Relaxed structures: Pm-3n Nb3Pt(100) on P63mc AlN(10-10)

3 cells of Nb3Pt(100) on 5 of AlN(10-10), with [010] along [0001]; the film is strained by +0.2% and −3.6% in the plane and +1.5% along its normal. The learned potential PET-MAD placed the film on the substrate, for up to three pairs of terminations. DFT then relaxed up to 6 Å on each side of the interface, with the rest of the substrate held and the rest of the film rigid, and the same atoms of each slab alone.

The interface (70 Al, 70 N, 45 Nb and 15 Pt atoms), relaxed in r2SCAN+rVV10:
200
Lattice="0 4.9718 0 -15.5079 0 0 0 0 44.8" pbc="T T F"
N -12.408 3.088 7.126
N -9.306 3.088 7.126
N -6.205 3.088 7.126
N -3.103 3.088 7.126
N -0.002 3.088 7.126
Al -12.409 4.838 7.322
Al -9.308 4.838 7.322
Al -6.206 4.838 7.322
Al -3.104 4.838 7.322
Al -0.003 4.838 7.322
Al -13.958 2.504 7.892
Al -10.856 2.504 7.892
Al -7.755 2.504 7.892
Al -4.653 2.504 7.892
Al -1.552 2.504 7.892
N -13.96 0.605 7.955
N -10.858 0.605 7.955
N -7.757 0.605 7.955
N -4.655 0.605 7.955
N -1.553 0.605 7.955
N -13.958 3.065 9.765
N -10.857 3.065 9.765
N -7.755 3.065 9.765
N -4.654 3.065 9.765
N -1.552 3.065 9.765
Al -13.958 4.949 9.801
Al -10.857 4.949 9.801
Al -7.755 4.949 9.801
Al -4.654 4.949 9.801
Al -1.552 4.949 9.801
Al -12.407 2.49 10.648
Al -9.306 2.49 10.648
Al -6.204 2.49 10.648
Al -3.103 2.49 10.648
Al -0.001 2.49 10.648
N -12.408 0.586 10.652
N -9.306 0.586 10.652
N -6.205 0.586 10.652
N -3.103 0.586 10.652
N -0.002 0.586 10.652
N -12.406 3.066 12.446
N -9.305 3.066 12.446
N -6.203 3.066 12.446
N -3.102 3.066 12.446
N 0 3.066 12.446
Al -12.406 4.963 12.446
Al -9.305 4.963 12.446
Al -6.203 4.963 12.446
Al -3.102 4.963 12.446
Al 0 4.963 12.446
N -13.957 0.58 13.342
N -10.855 0.58 13.342
N -7.754 0.58 13.342
N -4.652 0.58 13.342
N -1.551 0.58 13.342
Al -13.957 2.478 13.342
Al -10.855 2.478 13.342
Al -7.754 2.478 13.342
Al -4.652 2.478 13.342
Al -1.551 2.478 13.342
N -13.957 3.066 15.132
N -10.855 3.066 15.132
N -7.754 3.066 15.132
N -4.652 3.066 15.132
N -1.551 3.066 15.132
Al -13.957 4.963 15.132
Al -10.855 4.963 15.132
Al -7.754 4.963 15.132
Al -4.652 4.963 15.132
Al -1.551 4.963 15.132
N -12.406 0.58 16.028
N -9.305 0.58 16.028
N -6.203 0.58 16.028
N -3.102 0.58 16.028
N 0 0.58 16.028
Al -12.406 2.478 16.028
Al -9.305 2.478 16.028
Al -6.203 2.478 16.028
Al -3.102 2.478 16.028
Al 0 2.478 16.028
N -12.406 3.066 17.818
N -9.305 3.066 17.818
N -6.203 3.066 17.818
N -3.102 3.066 17.818
N 0 3.066 17.818
Al -12.406 4.963 17.818
Al -9.305 4.963 17.818
Al -6.203 4.963 17.818
Al -3.102 4.963 17.818
Al 0 4.963 17.818
N -13.957 0.58 18.714
N -10.855 0.58 18.714
N -7.754 0.58 18.714
N -4.652 0.58 18.714
N -1.551 0.58 18.714
Al -13.957 2.478 18.714
Al -10.855 2.478 18.714
Al -7.754 2.478 18.714
Al -4.652 2.478 18.714
Al -1.551 2.478 18.714
N -13.957 3.063 20.528
N -10.863 3.067 20.498
N -7.757 3.066 20.503
N -4.65 3.066 20.503
N -1.543 3.068 20.498
Al -13.957 4.964 20.513
Al -10.858 4.961 20.503
Al -7.759 4.963 20.503
Al -4.647 4.962 20.503
Al -1.549 4.962 20.503
N -12.404 0.582 21.418
N -9.316 0.582 21.4
N -6.203 0.582 21.379
N -3.09 0.583 21.401
N -0.002 0.581 21.418
Al -12.391 2.482 21.424
Al -9.313 2.478 21.393
Al -6.203 2.476 21.4
Al -3.093 2.478 21.393
Al -0.016 2.481 21.425
N -12.366 3.073 23.226
N -9.321 3.085 23.155
N -6.203 3.083 23.189
N -3.085 3.084 23.156
N -0.04 3.073 23.226
Al -12.4 4.959 23.197
Al -9.31 4.964 23.19
Al -6.203 4.962 23.162
Al -3.096 4.964 23.191
Al -0.005 4.959 23.197
N -7.741 0.609 24.027
N -4.666 0.608 24.027
N -13.957 0.584 24.119
Al -13.957 2.506 24.094
Al -7.768 2.535 24.113
Al -4.639 2.535 24.113
N -10.862 0.59 24.168
N -1.543 0.59 24.171
Al -10.799 2.554 24.254
Al -1.607 2.554 24.255
Nb -15.223 0.433 26.125
Nb -12.699 0.433 26.127
Nb -7.535 0.376 26.079
Nb -4.876 0.376 26.079
Nb -10.153 0.398 26.185
Nb -2.261 0.398 26.187
Pt -8.844 2.894 26.37
Pt -3.572 2.894 26.372
Pt -13.964 2.945 26.471
Nb -6.207 2.861 27.281
Nb -11.399 2.901 27.362
Nb -1.017 2.901 27.364
Pt -11.372 0.407 28.745
Pt -6.207 0.389 28.71
Pt -1.04 0.409 28.745
Nb -13.958 1.646 28.82
Nb -8.775 1.641 28.807
Nb -3.642 1.641 28.808
Nb -8.773 4.142 28.82
Nb -3.639 4.143 28.821
Nb -13.963 4.167 28.85
Nb -11.375 2.894 30.033
Nb -6.209 2.881 29.983
Nb -1.043 2.892 30.034
Nb -15.255 0.409 31.382
Nb -12.663 0.409 31.383
Nb -10.086 0.409 31.382
Nb -7.493 0.409 31.383
Nb -4.917 0.409 31.382
Nb -2.324 0.409 31.383
Pt -13.963 2.898 31.377
Pt -8.794 2.898 31.377
Pt -3.625 2.898 31.377
Nb -11.38 2.897 32.652
Nb -6.21 2.897 32.652
Nb -1.041 2.897 32.652
Pt -11.381 0.412 33.943
Pt -6.212 0.412 33.943
Pt -1.043 0.412 33.943
Nb -13.966 1.659 34.003
Nb -8.796 1.659 34.003
Nb -3.627 1.659 34.003
Nb -13.971 4.141 34.006
Nb -8.801 4.141 34.006
Nb -3.632 4.141 34.006
Nb -11.386 2.897 35.27
Nb -6.216 2.897 35.27
Nb -1.047 2.897 35.27
Nb -15.282 0.414 36.49
Nb -12.646 0.41 36.492
Nb -10.113 0.414 36.49
Nb -7.477 0.41 36.492
Nb -4.944 0.414 36.49
Nb -2.308 0.41 36.492
Pt -13.97 2.898 36.602
Pt -8.801 2.898 36.602
Pt -3.632 2.898 36.602
Nb -11.389 2.896 37.711
Nb -6.22 2.896 37.711
Nb -1.05 2.896 37.711

The strained slab of Pm-3n Nb3Pt(100) alone (45 Nb and 15 Pt atoms), relaxed in r2SCAN+rVV10:
60
Lattice="0 4.9718 0 -15.5079 0 0 0 0 25.6" pbc="T T F"
Nb -15.264 0.407 7.066
Nb -12.644 0.408 7.066
Nb -10.094 0.407 7.066
Nb -7.475 0.408 7.066
Nb -4.925 0.407 7.066
Nb -2.305 0.408 7.066
Pt -13.954 2.893 7.169
Pt -8.785 2.893 7.169
Pt -3.616 2.893 7.169
Nb -11.37 2.893 8.089
Nb -6.201 2.893 8.089
Nb -1.031 2.893 8.089
Pt -11.369 0.407 9.57
Pt -6.2 0.407 9.57
Pt -1.031 0.407 9.57
Nb -13.954 1.64 9.627
Nb -8.785 1.64 9.627
Nb -3.616 1.64 9.627
Nb -13.954 4.148 9.625
Nb -8.785 4.148 9.625
Nb -3.615 4.148 9.625
Nb -11.371 2.893 10.822
Nb -6.202 2.893 10.822
Nb -1.033 2.893 10.822
Nb -15.249 0.406 12.18
Nb -12.656 0.407 12.181
Nb -10.079 0.406 12.18
Nb -7.487 0.407 12.181
Nb -4.91 0.406 12.18
Nb -2.318 0.407 12.181
Pt -13.957 2.895 12.174
Pt -8.788 2.895 12.174
Pt -3.619 2.895 12.174
Nb -11.373 2.894 13.45
Nb -6.204 2.894 13.45
Nb -1.035 2.894 13.45
Pt -11.375 0.409 14.741
Pt -6.206 0.409 14.741
Pt -1.037 0.409 14.741
Nb -13.959 1.657 14.8
Nb -8.79 1.657 14.8
Nb -3.621 1.657 14.8
Nb -13.964 4.138 14.804
Nb -8.795 4.138 14.804
Nb -3.626 4.138 14.804
Nb -11.379 2.894 16.067
Nb -6.21 2.894 16.067
Nb -1.041 2.894 16.067
Nb -15.276 0.411 17.288
Nb -12.64 0.407 17.289
Nb -10.107 0.411 17.288
Nb -7.471 0.407 17.289
Nb -4.937 0.411 17.288
Nb -2.301 0.407 17.289
Pt -13.964 2.895 17.4
Pt -8.795 2.895 17.4
Pt -3.626 2.895 17.4
Nb -11.383 2.893 18.508
Nb -6.213 2.893 18.508
Nb -1.044 2.893 18.508

The interface (70 Al, 70 N, 45 Nb and 15 Pt atoms), relaxed in r2SCAN+rVV10:
200
Lattice="0 4.9718 0 -15.5079 0 0 0 0 43.2" pbc="T T F"
N -12.408 3.088 6.633
N -9.306 3.088 6.633
N -6.205 3.088 6.633
N -3.103 3.088 6.633
N -0.002 3.088 6.633
Al -12.409 4.838 6.83
Al -9.308 4.838 6.83
Al -6.206 4.838 6.83
Al -3.104 4.838 6.83
Al -0.003 4.838 6.83
Al -13.958 2.504 7.4
Al -10.856 2.504 7.4
Al -7.755 2.504 7.4
Al -4.653 2.504 7.4
Al -1.552 2.504 7.4
N -13.96 0.605 7.463
N -10.858 0.605 7.463
N -7.757 0.605 7.463
N -4.655 0.605 7.463
N -1.553 0.605 7.463
N -13.958 3.065 9.273
N -10.857 3.065 9.273
N -7.755 3.065 9.273
N -4.654 3.065 9.273
N -1.552 3.065 9.273
Al -13.958 4.949 9.309
Al -10.857 4.949 9.309
Al -7.755 4.949 9.309
Al -4.654 4.949 9.309
Al -1.552 4.949 9.309
N -12.408 0.586 10.159
N -9.306 0.586 10.159
N -6.205 0.586 10.159
N -3.103 0.586 10.159
N -0.002 0.586 10.159
Al -12.407 2.49 10.155
Al -9.306 2.49 10.155
Al -6.204 2.49 10.155
Al -3.103 2.49 10.155
Al -0.001 2.49 10.155
N -12.406 3.066 11.954
N -9.305 3.066 11.954
N -6.203 3.066 11.954
N -3.102 3.066 11.954
N 0 3.066 11.954
Al -12.406 4.963 11.954
Al -9.305 4.963 11.954
Al -6.203 4.963 11.954
Al -3.102 4.963 11.954
Al 0 4.963 11.954
N -13.957 0.58 12.849
N -10.855 0.58 12.849
N -7.754 0.58 12.849
N -4.652 0.58 12.849
N -1.551 0.58 12.849
Al -13.957 2.478 12.849
Al -10.855 2.478 12.849
Al -7.754 2.478 12.849
Al -4.652 2.478 12.849
Al -1.551 2.478 12.849
N -13.957 3.066 14.64
N -10.855 3.066 14.64
N -7.754 3.066 14.64
N -4.652 3.066 14.64
N -1.551 3.066 14.64
Al -13.957 4.963 14.64
Al -10.855 4.963 14.64
Al -7.754 4.963 14.64
Al -4.652 4.963 14.64
Al -1.551 4.963 14.64
N -12.406 0.58 15.535
N -9.305 0.58 15.535
N -6.203 0.58 15.535
N -3.102 0.58 15.535
N 0 0.58 15.535
Al -12.406 2.478 15.535
Al -9.305 2.478 15.535
Al -6.203 2.478 15.535
Al -3.102 2.478 15.535
Al 0 2.478 15.535
N -12.406 3.066 17.326
N -9.305 3.066 17.326
N -6.203 3.066 17.326
N -3.102 3.066 17.326
N 0 3.066 17.326
Al -12.406 4.963 17.326
Al -9.305 4.963 17.326
Al -6.203 4.963 17.326
Al -3.102 4.963 17.326
Al 0 4.963 17.326
N -13.957 0.58 18.221
N -10.855 0.58 18.221
N -7.754 0.58 18.221
N -4.652 0.58 18.221
N -1.551 0.58 18.221
Al -13.957 2.478 18.221
Al -10.855 2.478 18.221
Al -7.754 2.478 18.221
Al -4.652 2.478 18.221
Al -1.551 2.478 18.221
N -13.957 3.047 20.03
N -10.841 3.067 20.025
N -7.75 3.067 20.012
N -4.655 3.067 20.012
N -1.564 3.067 20.025
Al -13.957 4.954 20.042
Al -10.853 4.961 19.995
Al -7.737 4.958 19.995
Al -4.668 4.958 19.995
Al -1.552 4.961 19.996
N -12.372 0.56 20.907
N -9.291 0.611 20.859
N -6.203 0.56 20.896
N -3.114 0.611 20.86
N -0.034 0.56 20.907
Al -12.394 2.458 20.936
Al -9.289 2.507 20.94
Al -6.203 2.453 20.915
Al -3.116 2.507 20.94
Al -0.012 2.458 20.936
Al -9.265 0.047 22.594
Al -3.14 0.047 22.594
N -12.371 3.02 22.735
N -6.202 3.016 22.681
N -0.034 3.02 22.735
Al -12.297 4.912 22.706
Al -6.202 4.88 22.678
Al -0.107 4.912 22.706
N -9.251 3.111 22.771
N -3.154 3.111 22.771
N -13.956 0.513 23.351
N -7.702 0.543 23.597
N -4.703 0.543 23.598
Al -13.957 2.358 23.629
N -10.748 0.578 23.659
N -1.656 0.578 23.659
Al -7.679 2.42 23.731
Al -4.726 2.42 23.731
Al -10.817 2.483 23.732
Al -1.588 2.483 23.732
Nb -9.049 4.499 25.078
Nb -3.355 4.499 25.078
Nb -13.955 4.743 25.222
Nb -6.201 0.65 25.636
Nb -11.338 0.751 26.02
Nb -1.064 0.75 26.019
Pt -8.737 2.074 26.349
Pt -3.666 2.074 26.349
Pt -13.955 2.217 26.261
Nb -6.201 3.236 26.347
Nb -11.405 3.296 26.502
Nb -0.996 3.295 26.502
Nb -8.767 4.593 27.638
Nb -3.634 4.593 27.639
Nb -13.955 4.704 27.761
Nb -7.488 2.045 28.874
Nb -4.914 2.045 28.875
Nb -15.254 2.089 28.888
Nb -12.656 2.09 28.888
Nb -10.057 2.063 28.882
Nb -2.344 2.064 28.881
Pt -6.201 4.569 28.925
Pt -11.349 4.606 28.976
Pt -1.052 4.606 28.976
Nb -8.786 4.558 30.245
Nb -3.616 4.558 30.245
Nb -13.955 4.568 30.27
Nb -11.374 0.844 31.52
Nb -6.204 0.844 31.52
Nb -1.035 0.844 31.52
Pt -13.954 2.084 31.525
Pt -8.785 2.084 31.525
Pt -3.616 2.084 31.525
Nb -11.367 3.332 31.52
Nb -6.197 3.332 31.52
Nb -1.028 3.332 31.52
Nb -13.954 4.569 32.874
Nb -8.785 4.569 32.874
Nb -3.615 4.569 32.874
Nb -15.242 2.082 34.083
Nb -12.659 2.083 34.087
Nb -10.073 2.082 34.083
Nb -7.49 2.083 34.087
Nb -4.904 2.082 34.083
Nb -2.321 2.083 34.087
Pt -11.366 4.572 34.071
Pt -6.197 4.572 34.071
Pt -1.027 4.572 34.071
Nb -13.947 4.571 35.563
Nb -8.778 4.571 35.563
Nb -3.609 4.571 35.563
Nb -11.375 0.826 36.606
Nb -6.205 0.826 36.606
Nb -1.036 0.826 36.606
Pt -13.969 2.083 36.558
Pt -8.799 2.083 36.558
Pt -3.63 2.083 36.558
Nb -11.382 3.363 36.594
Nb -6.213 3.363 36.594
Nb -1.043 3.363 36.594

The strained slab of Pm-3n Nb3Pt(100) alone (45 Nb and 15 Pt atoms), relaxed in r2SCAN+rVV10:
60
Lattice="0 4.9718 0 -15.5079 0 0 0 0 25.6" pbc="T T F"
Nb -13.954 4.581 7.06
Nb -8.785 4.579 7.06
Nb -3.615 4.58 7.06
Pt -13.954 2.096 8.112
Pt -8.785 2.094 8.112
Pt -3.616 2.095 8.112
Nb -11.37 0.826 8.261
Nb -6.2 0.826 8.26
Nb -1.031 0.826 8.262
Nb -11.369 3.371 8.265
Nb -6.201 3.37 8.267
Nb -1.032 3.371 8.265
Nb -13.954 4.583 9.551
Nb -8.784 4.582 9.551
Nb -3.615 4.582 9.551
Nb -15.248 2.097 10.771
Nb -12.659 2.098 10.77
Nb -10.079 2.096 10.771
Nb -7.49 2.097 10.77
Nb -4.91 2.096 10.771
Nb -2.321 2.098 10.77
Pt -11.369 4.584 10.862
Pt -6.2 4.584 10.862
Pt -1.03 4.584 10.862
Nb -13.954 4.582 12.148
Nb -8.785 4.582 12.148
Nb -3.615 4.582 12.148
Nb -11.373 0.856 13.414
Nb -6.203 0.856 13.414
Nb -1.034 0.856 13.414
Pt -13.953 2.096 13.419
Pt -8.784 2.096 13.419
Pt -3.615 2.096 13.419
Nb -11.365 3.344 13.414
Nb -6.196 3.344 13.414
Nb -1.027 3.344 13.414
Nb -13.953 4.581 14.768
Nb -8.784 4.581 14.768
Nb -3.614 4.581 14.768
Nb -15.241 2.094 15.977
Nb -12.658 2.095 15.982
Nb -10.072 2.094 15.977
Nb -7.489 2.095 15.982
Nb -4.903 2.094 15.977
Nb -2.32 2.095 15.982
Pt -11.365 4.584 15.965
Pt -6.196 4.584 15.965
Pt -1.026 4.584 15.965
Nb -13.946 4.582 17.458
Nb -8.777 4.582 17.458
Nb -3.608 4.582 17.458
Nb -11.374 0.838 18.501
Nb -6.204 0.838 18.501
Nb -1.035 0.838 18.501
Pt -13.968 2.095 18.453
Pt -8.798 2.095 18.453
Pt -3.629 2.095 18.453
Nb -11.381 3.375 18.488
Nb -6.211 3.375 18.488
Nb -1.042 3.375 18.488
